Relaxed structures from a DFT study of the intrinsic stacking fault on (111) in a random zinc-blende Cd0.5Mg0.5Te alloy

They can include metastable forms and reference structures, such as a clean host or a free molecule. Learned potentials proposed many of the starting structures, and made any amorphous part.

The alloy (36 Cd, 36 Mg and 72 Te atoms), relaxed in r2SCAN:
144
Lattice="13.8125 -7.9747 0 0 15.9493 0 2.3021 1.3291 22.5659" pbc="T T T"
Cd 13.836 -2.657 0.456
Cd 9.208 -2.648 0.488
Mg 2.304 1.333 0.463
Mg 6.9 1.329 0.47
Mg 11.517 1.338 0.475
Mg 4.605 5.306 0.474
Mg 9.213 5.293 0.496
Mg 13.809 5.327 0.468
Cd 2.302 9.308 0.459
Cd 6.9 9.28 0.487
Cd 11.53 9.284 0.493
Cd 4.586 13.309 0.467
Te 9.205 -2.7 3.325
Te 13.822 -2.691 3.292
Te 6.936 1.343 3.269
Te 11.481 1.345 3.275
Te 2.276 1.352 3.263
Te 4.642 5.337 3.271
Te 9.208 5.318 3.303
Te 13.778 5.347 3.263
Te 2.328 9.327 3.298
Te 6.907 9.295 3.331
Te 11.514 9.3 3.34
Te 4.59 13.265 3.306
Mg 13.811 -5.324 4.246
Cd 6.899 -1.322 4.246
Cd 11.517 -1.327 4.234
Cd 4.606 2.661 4.231
Mg 9.207 2.673 4.236
Cd 13.806 2.671 4.228
Cd 2.314 6.646 4.233
Mg 6.92 6.643 4.237
Mg 11.496 6.645 4.231
Mg 4.618 10.627 4.246
Mg 9.208 10.607 4.242
Cd 2.288 14.634 4.249
Te 13.846 -5.301 7.047
Te 9.18 2.649 7.036
Te 11.54 6.628 7.032
Te 6.899 6.675 7.04
Te 9.185 10.606 7.047
Te 4.637 10.654 7.048
Te 6.873 -1.311 7.089
Te 11.541 -1.345 7.075
Te 4.6 2.628 7.074
Te 13.822 2.695 7.069
Te 2.28 6.633 7.075
Te 2.301 14.629 7.097
Cd 9.202 -2.663 7.992
Mg 13.816 -2.673 8.015
Mg 2.297 1.329 8.004
Mg 6.906 1.334 7.994
Cd 11.509 1.338 7.998
Cd 4.607 5.309 8.02
Cd 9.208 5.323 8.004
Mg 13.82 5.33 8.002
Cd 2.321 9.313 8.01
Mg 6.899 9.304 8.007
Cd 11.523 9.304 7.999
Mg 4.593 13.29 7.995
Te 9.207 -2.659 10.832
Te 13.85 -2.68 10.818
Te 6.874 1.349 10.795
Te 11.513 1.333 10.837
Te 2.3 1.359 10.811
Te 13.789 5.335 10.805
Te 9.203 5.361 10.846
Te 6.874 9.286 10.81
Te 11.543 9.291 10.842
Te 4.589 13.255 10.801
Te 4.606 5.314 10.868
Te 2.336 9.282 10.852
Mg 4.595 2.658 11.749
Mg 13.821 -5.316 11.759
Cd 6.885 -1.322 11.762
Cd 11.531 -1.341 11.779
Cd 9.192 2.671 11.76
Cd 13.833 2.669 11.776
Mg 2.304 6.636 11.763
Mg 11.511 6.647 11.757
Mg 6.896 6.652 11.755
Mg 4.611 10.63 11.766
Cd 9.201 10.611 11.76
Cd 2.301 14.63 11.774
Te 4.594 2.618 14.549
Te 13.787 -5.337 14.562
Te 6.867 -1.314 14.599
Te 11.544 -1.346 14.619
Te 13.851 2.645 14.615
Te 9.207 2.666 14.593
Te 2.301 6.671 14.569
Te 6.866 6.667 14.558
Te 11.542 6.67 14.556
Te 4.566 10.61 14.566
Te 9.223 10.651 14.598
Te 2.301 14.619 14.621
Mg 11.522 -3.996 15.509
Mg 4.585 0.004 15.541
Cd 9.21 -0.012 15.53
Mg 13.823 -0.003 15.522
Cd 2.295 3.987 15.509
Cd 6.882 3.997 15.526
Cd 11.528 4.002 15.52
Mg 4.589 7.977 15.528
Cd 9.203 7.963 15.518
Mg 13.82 7.979 15.517
Mg 2.312 11.97 15.526
Cd 6.88 11.952 15.526
Te 11.51 -3.993 18.305
Te 4.603 0 18.344
Te 13.849 0.018 18.32
Te 4.597 7.97 18.333
Te 13.852 7.992 18.317
Te 2.338 11.945 18.329
Te 9.177 0.017 18.368
Te 2.341 3.967 18.353
Te 6.868 3.971 18.366
Te 11.514 4 18.356
Te 9.175 7.985 18.356
Te 6.862 11.939 18.368
Cd 9.197 -2.671 19.272
Cd 13.824 -2.661 19.262
Mg 2.316 1.327 19.282
Mg 6.883 1.328 19.289
Cd 11.522 1.32 19.294
Mg 4.601 5.334 19.277
Cd 9.189 5.313 19.308
Cd 13.84 5.323 19.296
Mg 2.318 9.307 19.272
Mg 6.881 9.296 19.275
Cd 11.519 9.292 19.285
Mg 4.595 13.307 19.271
Te 9.202 -2.667 22.108
Te 13.815 -2.668 22.098
Te 2.342 1.314 22.084
Te 6.907 1.371 22.09
Te 11.514 1.365 22.134
Te 4.643 5.299 22.079
Te 13.818 5.321 22.142
Te 2.272 9.321 22.07
Te 6.899 9.261 22.074
Te 11.521 9.257 22.122
Te 4.569 13.314 22.069
Te 9.213 5.315 22.153

The alloy (36 Cd, 36 Mg and 72 Te atoms), relaxed in r2SCAN:
144
Lattice="13.8125 -7.9747 0 0 15.9493 0 -2.3021 1.3291 22.5663" pbc="T T T"
Cd 2.298 9.309 0.45
Cd 4.584 -2.64 0.471
Cd 9.209 -2.65 0.474
Mg 2.302 1.335 0.459
Mg 6.9 1.33 0.475
Mg 11.516 1.337 0.474
Cd 0.022 5.317 0.465
Mg 4.603 5.309 0.473
Mg 9.214 5.293 0.492
Cd 6.9 9.282 0.495
Cd 11.528 9.28 0.492
Mg -0.009 13.301 0.473
Te 9.211 -2.704 3.307
Te 6.939 1.344 3.276
Te 11.484 1.344 3.274
Te 2.273 1.357 3.257
Te 0.01 5.286 3.304
Te 4.642 5.342 3.27
Te 9.215 5.318 3.298
Te 2.328 9.33 3.287
Te 6.911 9.298 3.341
Te 11.514 9.295 3.338
Te -0.044 13.321 3.27
Te 4.592 13.266 3.31
Cd 2.285 -1.313 4.236
Cd 6.908 -1.327 4.235
Cd 11.515 -1.326 4.236
Mg -0.005 2.65 4.248
Cd 4.606 2.664 4.223
Mg 9.212 2.673 4.237
Mg 6.925 6.642 4.231
Cd 2.313 6.653 4.234
Cd -0.005 10.644 4.231
Mg 4.616 10.626 4.243
Mg 9.213 10.611 4.245
Mg 11.493 6.646 4.256
Te -0.006 2.627 7.05
Te 9.218 2.695 7.037
Te 6.942 6.626 7.033
Te 4.584 10.61 7.045
Te 9.244 -5.305 7.05
Te 2.267 -1.31 7.079
Te 6.935 -1.347 7.076
Te 11.488 -1.339 7.077
Te 4.576 2.648 7.065
Te 11.508 6.65 7.063
Te 2.296 6.676 7.076
Te 0.03 10.656 7.075
Mg 9.212 -2.675 8.013
Mg 2.291 1.333 7.994
Cd 6.915 1.336 7.997
Cd 11.519 1.341 8.012
Cd -0.003 5.302 8.024
Cd 4.612 5.327 8.009
Mg 9.224 5.322 7.999
Mg 2.302 9.313 8.013
Cd 6.92 9.301 8
Mg 11.511 9.296 7.996
Mg -0.017 13.3 7.991
Cd 4.594 13.29 7.993
Te 11.51 -6.619 10.804
Te 9.245 -2.681 10.816
Te 2.269 1.348 10.795
Te 6.913 1.333 10.835
Te 9.187 5.334 10.801
Te 2.27 9.287 10.816
Te 6.938 9.291 10.843
Te -0.015 13.257 10.798
Te 4.602 13.29 10.833
Te 11.541 1.307 10.854
Te 0 5.31 10.871
Te 4.601 5.361 10.853
Mg -0.011 2.654 11.749
Mg 9.219 -5.317 11.755
Cd 6.927 -1.341 11.778
Mg 11.511 -1.34 11.764
Cd 4.589 2.669 11.759
Cd 9.229 2.67 11.78
Mg 6.91 6.647 11.757
Mg 2.291 6.65 11.756
Cd 11.51 6.655 11.775
Mg 0.005 10.632 11.765
Cd 4.597 10.612 11.764
Cd 2.28 14.628 11.763
Te -0.011 2.617 14.549
Te 6.939 -1.346 14.618
Te 11.508 -1.303 14.569
Te 9.246 2.645 14.618
Te 4.601 2.664 14.592
Te 11.509 6.644 14.621
Te 2.261 6.666 14.559
Te 6.938 6.67 14.557
Te -0.04 10.611 14.565
Te 9.183 10.612 14.559
Te 4.618 10.651 14.6
Te 2.261 14.635 14.6
Cd 11.503 -3.988 15.508
Cd 4.605 -0.012 15.53
Mg 9.217 -0.003 15.521
Cd 2.277 3.996 15.526
Cd 6.921 4.002 15.519
Mg 11.52 3.996 15.527
Mg -0.016 7.977 15.528
Cd 4.598 7.962 15.518
Mg 9.216 7.98 15.517
Cd 2.274 11.952 15.526
Mg 6.918 11.953 15.509
Mg -0.019 15.953 15.542
Te 0.002 0.001 18.345
Te 9.245 0.018 18.32
Te 11.549 3.97 18.33
Te -0.005 7.971 18.333
Te 9.249 7.993 18.317
Te 6.909 11.957 18.305
Te 11.552 -4.009 18.351
Te 4.574 0.017 18.369
Te 2.265 3.971 18.367
Te 6.91 4.001 18.355
Te 4.572 7.984 18.356
Te 2.257 11.939 18.368
Mg 11.526 -6.648 19.283
Cd 9.224 -2.661 19.261
Mg 2.281 1.328 19.292
Cd 6.918 1.321 19.293
Mg 11.527 1.331 19.271
Mg -0.002 5.335 19.277
Cd 4.586 5.313 19.311
Cd 9.238 5.323 19.293
Mg 2.279 9.296 19.276
Cd 6.915 9.293 19.284
Mg -0.008 13.308 19.273
Cd 4.593 13.277 19.271
Te 11.549 -6.662 22.084
Te 9.214 -2.671 22.097
Te 11.477 1.343 22.07
Te 2.303 1.371 22.094
Te 6.908 1.367 22.133
Te 0.036 5.302 22.08
Te 9.212 5.319 22.139
Te 2.296 9.264 22.075
Te 6.913 9.258 22.122
Te -0.039 13.318 22.071
Te 4.594 13.281 22.107
Te 4.607 5.316 22.156

The alloy (36 Cd, 36 Mg and 72 Te atoms), relaxed in r2SCAN:
144
Lattice="13.8125 -7.9747 0 0 15.9493 0 0 -2.6582 22.5659" pbc="T T T"
Cd 11.53 -6.669 0.485
Cd 4.586 -2.642 0.462
Cd 9.211 -2.649 0.486
Mg 2.304 1.332 0.464
Mg 6.9 1.329 0.472
Mg 11.518 1.338 0.469
Cd 0.025 5.318 0.467
Mg 4.604 5.307 0.466
Mg 9.213 5.292 0.497
Mg 13.806 5.322 0.473
Cd 2.297 9.309 0.458
Cd 6.899 9.28 0.497
Te 11.515 -6.651 3.329
Te 4.594 -2.684 3.299
Te 9.211 -2.698 3.322
Te 6.936 1.346 3.273
Te 11.485 1.349 3.266
Te 2.276 1.353 3.264
Te 0.013 5.289 3.306
Te 4.643 5.343 3.26
Te 9.213 5.321 3.305
Te 13.773 5.342 3.27
Te 2.322 9.332 3.297
Te 6.906 9.297 3.344
Mg 9.213 -5.34 4.237
Mg 13.809 -5.325 4.242
Cd 2.289 -1.316 4.237
Cd 6.902 -1.321 4.238
Cd 11.518 -1.319 4.237
Cd 4.606 2.666 4.223
Mg 9.21 2.673 4.232
Cd 13.802 2.671 4.248
Mg 6.922 6.641 4.237
Mg 11.497 6.648 4.243
Cd 2.319 6.652 4.238
Mg 4.613 10.63 4.246
Te 9.239 -5.342 7.04
Te 13.787 -5.331 7.043
Te 9.24 2.642 7.03
Te 6.886 6.62 7.04
Te 11.541 6.661 7.046
Te 4.574 10.648 7.048
Te 2.294 -1.357 7.08
Te 6.877 -1.339 7.08
Te 11.522 -1.292 7.078
Te 4.594 2.688 7.065
Te 2.335 6.668 7.081
Te 0 10.641 7.096
Mg 11.514 -6.654 8.008
Mg 4.595 -2.667 7.993
Cd 9.215 -2.666 7.994
Cd 2.294 1.324 8.023
Cd 6.909 1.342 8.011
Mg 11.519 1.345 8.006
Cd 0.014 5.315 8.012
Mg 4.606 5.323 8.011
Cd 9.222 5.315 8
Mg 13.803 5.316 8.001
Mg 2.299 9.314 7.994
Cd 6.9 9.302 7.986
Te 11.547 -6.668 10.811
Te 9.212 -2.659 10.834
Te 4.569 -2.642 10.794
Te 11.486 1.347 10.809
Te 4.574 5.299 10.814
Te 9.24 5.304 10.842
Te 13.809 5.346 10.809
Te 2.288 9.269 10.8
Te 6.904 9.304 10.826
Te 2.3 1.327 10.87
Te 6.902 1.375 10.854
Te 0.033 5.29 10.854
Mg 2.291 -1.33 11.747
Cd 9.23 -5.331 11.778
Mg 13.811 -5.329 11.767
Cd 6.889 -1.319 11.755
Cd 11.53 -1.322 11.775
Mg 4.592 2.664 11.758
Mg 9.211 2.661 11.761
Mg 2.309 6.643 11.763
Cd 6.899 6.627 11.761
Mg 11.519 6.648 11.757
Cd -0.001 10.643 11.775
Cd 4.583 10.639 11.764
Te 2.292 -1.37 14.548
Te 9.241 -5.336 14.618
Te 13.809 -5.293 14.572
Te 6.904 -1.324 14.589
Te 11.548 -1.345 14.614
Te 4.563 2.678 14.56
Te 9.24 2.683 14.56
Te 2.263 6.622 14.564
Te 11.485 6.625 14.56
Te 6.921 6.664 14.598
Te -0.001 10.631 14.621
Te 4.565 10.646 14.6
Cd 13.806 -7.977 15.51
Cd 6.908 -4 15.53
Mg 11.518 -3.991 15.522
Cd 4.58 0.007 15.525
Cd 9.224 0.013 15.518
Mg 2.286 3.989 15.529
Cd 6.9 3.976 15.518
Mg 11.519 3.993 15.518
Mg 0.009 7.981 15.525
Cd 4.576 7.963 15.526
Mg 9.22 7.965 15.511
Mg 2.284 11.965 15.541
Te 11.547 -3.967 18.32
Te 2.297 3.984 18.333
Te 11.551 4.008 18.318
Te 0.037 7.958 18.328
Te 9.211 7.971 18.307
Te 2.303 11.964 18.343
Te 6.875 -3.969 18.368
Te 0.04 -0.021 18.353
Te 4.567 -0.015 18.366
Te 9.212 0.014 18.354
Te 6.872 3.999 18.356
Te 4.56 7.954 18.368
Cd 11.525 -6.646 19.264
Mg 4.582 -2.658 19.289
Cd 9.22 -2.666 19.294
Mg 2.299 1.348 19.278
Cd 6.888 1.327 19.308
Cd 11.538 1.338 19.292
Mg 0.017 5.32 19.27
Mg 4.58 5.311 19.277
Cd 9.216 5.306 19.285
Mg 2.293 9.321 19.27
Cd 6.896 9.292 19.272
Mg 0.016 13.289 19.283
Te 11.516 -6.656 22.1
Te 4.605 -2.617 22.09
Te 9.211 -2.623 22.134
Te 13.782 -2.645 22.069
Te 2.338 1.311 22.08
Te 11.514 1.333 22.138
Te 4.596 5.278 22.076
Te 9.214 5.269 22.123
Te 2.264 9.327 22.068
Te 6.902 9.292 22.109
Te 0.041 13.271 22.084
Te 6.911 1.327 22.153

The alloy (36 Cd, 36 Mg and 72 Te atoms), relaxed in r2SCAN:
144
Lattice="13.8125 -7.9747 0 0 15.9493 0 -2.3021 1.3291 22.5659" pbc="T T T"
Cd 4.585 -2.644 0.469
Cd 9.21 -2.648 0.48
Mg 2.303 1.332 0.465
Mg 6.901 1.329 0.468
Mg 11.518 1.335 0.47
Cd 0.024 5.317 0.462
Mg 4.605 5.306 0.471
Mg 9.215 5.294 0.492
Cd 2.298 9.308 0.454
Cd 6.899 9.281 0.491
Cd 11.53 9.28 0.487
Mg -0.005 13.299 0.472
Te 9.208 -2.698 3.314
Te 6.937 1.346 3.268
Te 11.482 1.342 3.27
Te 2.271 1.352 3.266
Te 0.012 5.286 3.3
Te 4.642 5.34 3.267
Te 9.21 5.319 3.299
Te 2.323 9.332 3.292
Te 6.905 9.3 3.337
Te 11.512 9.296 3.333
Te -0.04 13.321 3.269
Te 4.589 13.264 3.307
Cd 2.285 -1.317 4.243
Cd 6.902 -1.322 4.229
Cd 11.517 -1.326 4.232
Mg -0.008 2.651 4.241
Cd 4.604 2.663 4.219
Mg 9.209 2.672 4.227
Mg 6.923 6.645 4.224
Mg 11.492 6.646 4.238
Cd 2.314 6.654 4.228
Cd -0.011 10.644 4.229
Mg 4.614 10.627 4.246
Mg 9.211 10.611 4.228
Te 9.242 -5.298 7.028
Te -0.034 2.638 7.04
Te 9.244 2.679 7.024
Te 11.539 6.628 7.04
Te 6.882 6.67 7.022
Te 4.57 10.617 7.048
Te 11.523 -1.362 7.07
Te 6.877 -1.309 7.067
Te 4.601 2.629 7.059
Te 2.334 6.663 7.067
Te 0 10.671 7.07
Te 2.292 14.621 7.089
Mg 11.518 -3.997 8.018
Mg 4.586 -0.006 7.993
Cd 9.214 0.009 7.993
Cd 2.286 3.981 7.996
Cd 6.915 3.995 7.986
Mg 11.511 3.997 7.997
Cd 0.007 7.99 8.01
Mg 4.616 7.986 8.008
Cd 9.219 7.974 7.987
Mg 2.305 11.968 7.992
Cd 6.903 11.953 7.982
Mg -0.007 15.949 7.986
Te 11.51 -3.985 10.824
Te -0.01 0.036 10.787
Te 4.606 -0.005 10.794
Te 9.245 -0.013 10.834
Te 2.262 4.006 10.841
Te 6.916 4.018 10.828
Te 11.544 3.982 10.797
Te 4.601 7.936 10.808
Te 9.186 7.99 10.832
Te 2.273 11.942 10.797
Te 6.933 11.936 10.824
Te 0 7.976 10.859
Mg 9.229 -5.316 11.759
Cd 6.913 -1.335 11.772
Mg 11.527 -1.344 11.765
Mg -0.015 2.661 11.751
Cd 4.596 2.665 11.751
Cd 9.223 2.665 11.775
Cd 11.51 6.649 11.774
Mg 2.3 6.653 11.751
Mg 6.904 6.658 11.755
Mg -0.001 10.626 11.765
Cd 4.595 10.62 11.757
Cd 2.289 14.617 11.759
Te 6.931 -1.343 14.614
Te 11.512 -1.31 14.572
Te -0.007 2.621 14.553
Te 9.243 2.644 14.615
Te 4.606 2.663 14.589
Te 11.511 6.642 14.622
Te 2.268 6.663 14.558
Te 6.935 6.671 14.558
Te -0.038 10.609 14.568
Te 9.188 10.615 14.564
Te 4.616 10.651 14.596
Te 2.265 14.63 14.597
Mg 6.917 -3.994 15.5
Cd 11.508 -3.99 15.52
Cd 4.601 -0.01 15.534
Mg 9.216 -0.006 15.51
Cd 2.285 3.994 15.529
Cd 6.922 4.003 15.522
Mg 11.519 3.993 15.523
Mg -0.011 7.973 15.521
Cd 4.598 7.965 15.522
Mg 9.216 7.98 15.511
Cd 2.275 11.95 15.53
Mg -0.016 15.952 15.534
Te 0.001 0.001 18.338
Te 9.245 0.018 18.311
Te 11.547 3.969 18.327
Te -0.005 7.969 18.328
Te 9.249 7.993 18.313
Te 6.907 11.959 18.298
Te 11.551 -4.008 18.36
Te 4.572 0.018 18.371
Te 2.266 3.971 18.368
Te 6.911 4.002 18.356
Te 4.571 7.987 18.358
Te 2.257 11.939 18.37
Mg 11.526 -6.651 19.281
Cd 9.219 -2.659 19.261
Mg 2.278 1.328 19.292
Cd 6.92 1.32 19.289
Mg 11.527 1.329 19.266
Mg -0.001 5.336 19.279
Cd 4.586 5.314 19.309
Cd 9.239 5.325 19.293
Mg 2.276 9.296 19.276
Cd 6.917 9.295 19.281
Mg -0.011 13.308 19.269
Cd 4.594 13.277 19.27
Te 11.551 -6.664 22.083
Te 9.213 -2.669 22.097
Te 11.48 1.342 22.065
Te 2.302 1.369 22.094
Te 6.91 1.365 22.128
Te 0.038 5.298 22.081
Te 9.214 5.319 22.139
Te 2.295 9.263 22.075
Te 6.913 9.258 22.119
Te -0.038 13.315 22.067
Te 4.598 13.281 22.106
Te 4.61 5.315 22.153

The alloy (36 Cd, 36 Mg and 72 Te atoms), relaxed in r2SCAN:
144
Lattice="13.8125 -7.9747 0 0 15.9493 0 0 -2.6582 22.5662" pbc="T T T"
Cd 11.529 -6.667 0.489
Cd 4.584 -2.642 0.469
Cd 9.208 -2.647 0.482
Mg 2.302 1.333 0.461
Mg 6.901 1.33 0.467
Mg 11.518 1.337 0.469
Cd 0.023 5.317 0.464
Mg 4.605 5.307 0.469
Mg 9.214 5.296 0.493
Mg 13.807 5.326 0.469
Cd 2.297 9.31 0.455
Cd 6.898 9.282 0.493
Te 11.514 -6.654 3.335
Te 4.59 -2.685 3.308
Te 9.206 -2.699 3.317
Te 6.939 1.344 3.266
Te 11.483 1.342 3.269
Te 2.273 1.351 3.261
Te 0.011 5.282 3.302
Te 4.646 5.337 3.264
Te 9.214 5.321 3.3
Te 13.776 5.344 3.265
Te 2.322 9.328 3.293
Te 6.905 9.295 3.338
Mg 9.21 -5.341 4.228
Mg 13.809 -5.329 4.244
Cd 2.286 -1.316 4.242
Cd 6.901 -1.322 4.235
Cd 11.516 -1.326 4.232
Cd 4.606 2.661 4.214
Mg 9.21 2.672 4.223
Cd 13.802 2.67 4.231
Cd 2.316 6.647 4.224
Mg 6.924 6.64 4.231
Mg 11.499 6.645 4.237
Mg 4.613 10.626 4.241
Te 9.239 -5.3 7.027
Te 13.786 -5.343 7.045
Te 9.244 2.684 7.02
Te 11.551 6.627 7.038
Te 6.884 6.662 7.032
Te 4.568 10.617 7.041
Te 11.52 -1.358 7.07
Te 2.291 -1.323 7.087
Te 6.874 -1.305 7.073
Te 4.601 2.626 7.053
Te 13.81 2.699 7.073
Te 2.337 6.656 7.062
Mg 13.809 -7.975 8.012
Cd 6.901 -3.998 7.978
Mg 11.52 -3.999 7.998
Mg 4.582 -0.004 8.006
Cd 9.214 0.014 7.994
Cd 2.29 3.978 8.004
Cd 6.912 3.988 7.994
Mg 11.511 3.997 8.003
Cd 0.011 7.989 7.995
Mg 4.615 7.985 8.001
Cd 9.224 7.971 7.978
Mg 2.305 11.97 7.985
Te 13.808 -7.97 10.822
Te 6.908 -3.993 10.82
Te 11.548 -4.004 10.797
Te 4.563 0.021 10.808
Te 9.217 0.035 10.836
Te 6.901 3.948 10.838
Te 11.486 4.007 10.805
Te 0.035 7.972 10.838
Te 4.576 7.956 10.8
Te 9.237 7.95 10.819
Te 2.295 12.001 10.788
Te 2.295 3.983 10.853
Mg 2.291 -1.318 11.745
Cd 6.892 -1.313 11.75
Cd 9.225 -5.322 11.77
Cd 11.518 -1.334 11.772
Mg 0.006 2.646 11.762
Mg 4.592 2.656 11.751
Mg 9.217 2.675 11.761
Cd 13.81 2.676 11.776
Mg 2.309 6.631 11.767
Cd 6.9 6.636 11.758
Mg 11.529 6.642 11.756
Cd 4.586 10.628 11.766
Te 2.294 -1.364 14.548
Te 9.236 -5.33 14.612
Te 6.904 -1.322 14.588
Te 11.543 -1.347 14.614
Te -0.001 2.679 14.569
Te 4.568 2.675 14.558
Te 9.238 2.685 14.562
Te 13.81 2.659 14.624
Te 2.266 6.62 14.571
Te 11.489 6.628 14.562
Te 6.919 6.667 14.598
Te 4.565 10.643 14.603
Cd 13.809 -7.976 15.516
Cd 6.905 -3.996 15.532
Mg 11.519 -3.994 15.514
Cd 4.583 0.008 15.531
Cd 9.223 0.014 15.52
Mg 2.29 3.985 15.522
Cd 6.9 3.98 15.52
Mg 11.517 3.996 15.515
Mg 0.007 7.98 15.517
Cd 4.577 7.962 15.534
Mg 9.221 7.97 15.501
Mg 2.285 11.969 15.535
Te 11.548 -3.971 18.314
Te 2.297 3.981 18.329
Te 11.55 4.006 18.316
Te 0.036 7.957 18.322
Te 9.21 7.971 18.299
Te 2.303 11.963 18.339
Te 6.875 -3.97 18.369
Te 0.04 -0.021 18.358
Te 4.567 -0.017 18.37
Te 9.213 0.013 18.355
Te 6.873 3.999 18.357
Te 4.559 7.951 18.373
Cd 11.522 -6.647 19.263
Mg 4.581 -2.661 19.291
Cd 9.223 -2.668 19.289
Mg 2.3 1.348 19.279
Cd 6.889 1.327 19.308
Cd 11.541 1.337 19.292
Mg 0.017 5.318 19.266
Mg 4.578 5.307 19.277
Cd 9.217 5.308 19.283
Mg 2.29 9.321 19.268
Cd 6.897 9.29 19.272
Mg 0.015 13.286 19.281
Te 11.514 -6.655 22.099
Te 4.604 -2.617 22.092
Te 9.212 -2.621 22.129
Te 13.781 -2.644 22.066
Te 2.339 1.313 22.081
Te 11.515 1.333 22.138
Te 4.596 5.277 22.076
Te 9.215 5.272 22.12
Te 2.264 9.328 22.066
Te 6.899 9.295 22.108
Te 0.039 13.274 22.082
Te 6.912 1.329 22.152

The alloy (36 Cd, 36 Mg and 72 Te atoms), relaxed in r2SCAN:
144
Lattice="13.8125 -7.9747 0 0 15.9493 0 2.3021 1.3291 22.5661" pbc="T T T"
Cd 13.835 -2.658 0.463
Cd 9.208 -2.65 0.481
Mg 2.301 1.331 0.462
Mg 6.901 1.328 0.468
Mg 11.516 1.336 0.472
Mg 4.604 5.306 0.467
Mg 9.213 5.293 0.494
Mg 13.806 5.325 0.471
Cd 2.296 9.307 0.454
Cd 6.899 9.281 0.491
Cd 11.528 9.282 0.49
Cd 4.582 13.306 0.467
Te 9.208 -2.7 3.316
Te 13.826 -2.689 3.302
Te 6.939 1.344 3.268
Te 11.482 1.345 3.272
Te 2.273 1.35 3.261
Te 4.646 5.339 3.263
Te 9.212 5.32 3.302
Te 13.775 5.346 3.267
Te 2.322 9.328 3.292
Te 6.907 9.298 3.336
Te 11.513 9.299 3.336
Te 4.589 13.264 3.305
Mg 13.81 -5.326 4.242
Cd 6.901 -1.324 4.23
Cd 11.517 -1.325 4.229
Cd 4.605 2.662 4.213
Mg 9.208 2.673 4.23
Cd 13.803 2.671 4.232
Cd 2.319 6.649 4.228
Mg 6.924 6.644 4.227
Mg 11.496 6.647 4.236
Mg 4.614 10.625 4.238
Mg 9.209 10.609 4.235
Cd 2.286 14.633 4.243
Te 13.786 -5.34 7.042
Te 9.238 2.683 7.029
Te 11.543 6.629 7.037
Te 6.879 6.667 7.026
Te 4.566 10.613 7.037
Te 9.233 10.646 7.037
Te 11.519 -1.36 7.067
Te 6.871 -1.313 7.068
Te 4.598 2.626 7.051
Te 13.813 2.697 7.074
Te 2.34 6.654 7.067
Te 2.289 14.622 7.088
Mg 11.517 -3.999 7.997
Mg 4.581 -0.007 7.995
Cd 9.209 0.008 7.987
Cd 13.822 0.011 7.994
Cd 2.288 3.977 8.012
Cd 6.905 3.993 7.991
Mg 11.511 3.997 7.997
Mg 4.614 7.987 8.012
Cd 9.218 7.967 7.99
Mg 13.808 7.974 7.999
Cd 6.893 11.949 7.987
Mg 2.307 11.969 7.99
Te 11.54 -4.011 10.794
Te 4.594 0.036 10.793
Te 9.212 0.002 10.827
Te 13.851 -0.013 10.837
Te 6.871 4.01 10.834
Te 11.52 4.021 10.797
Te 9.206 7.934 10.835
Te 4.605 7.975 10.814
Te 13.787 7.993 10.804
Te 6.876 11.938 10.831
Te 2.338 11.958 10.794
Te 2.296 3.988 10.862
Mg 13.818 -5.322 11.761
Cd 6.89 -1.331 11.766
Cd 11.523 -1.341 11.774
Mg 4.597 2.662 11.752
Cd 9.207 2.681 11.756
Cd 13.824 2.67 11.766
Mg 2.326 6.641 11.762
Mg 6.893 6.654 11.75
Mg 11.519 6.651 11.752
Mg 4.594 10.614 11.766
Cd 9.213 10.623 11.756
Cd 2.295 14.629 11.772
Te 13.79 -5.335 14.567
Te 6.869 -1.317 14.605
Te 11.538 -1.345 14.616
Te 4.6 2.622 14.554
Te 13.846 2.647 14.607
Te 9.212 2.668 14.593
Te 2.306 6.669 14.57
Te 6.87 6.665 14.557
Te 11.541 6.671 14.555
Te 4.565 10.607 14.568
Te 9.225 10.654 14.597
Te 2.3 14.618 14.62
Mg 11.523 -3.994 15.507
Mg 4.586 0.004 15.535
Cd 9.209 -0.009 15.534
Mg 13.822 -0.003 15.507
Cd 2.299 3.987 15.514
Cd 6.889 3.998 15.531
Cd 11.528 4.005 15.524
Mg 4.594 7.974 15.527
Cd 9.204 7.966 15.517
Mg 13.819 7.98 15.513
Cd 6.88 11.949 15.528
Mg 2.309 11.967 15.519
Te 11.513 -3.99 18.304
Te 4.605 0.001 18.339
Te 13.851 0.019 18.309
Te 4.6 7.97 18.332
Te 13.853 7.993 18.314
Te 2.339 11.944 18.324
Te 9.178 0.019 18.371
Te 2.343 3.967 18.356
Te 6.871 3.972 18.37
Te 11.518 4.002 18.357
Te 9.177 7.987 18.355
Te 6.862 11.939 18.369
Cd 9.198 -2.671 19.271
Cd 13.826 -2.657 19.261
Mg 2.317 1.326 19.281
Mg 6.883 1.328 19.29
Cd 11.527 1.32 19.29
Mg 4.603 5.336 19.279
Cd 9.193 5.315 19.308
Cd 13.845 5.325 19.295
Mg 2.318 9.306 19.267
Mg 6.883 9.296 19.276
Cd 11.521 9.294 19.283
Mg 4.594 13.308 19.267
Te 9.199 -2.668 22.107
Te 13.816 -2.669 22.097
Te 2.34 1.311 22.082
Te 6.906 1.369 22.092
Te 11.513 1.364 22.13
Te 4.64 5.298 22.081
Te 13.817 5.319 22.14
Te 2.269 9.317 22.066
Te 6.898 9.263 22.075
Te 11.517 9.257 22.121
Te 4.564 13.313 22.066
Te 9.213 5.315 22.153
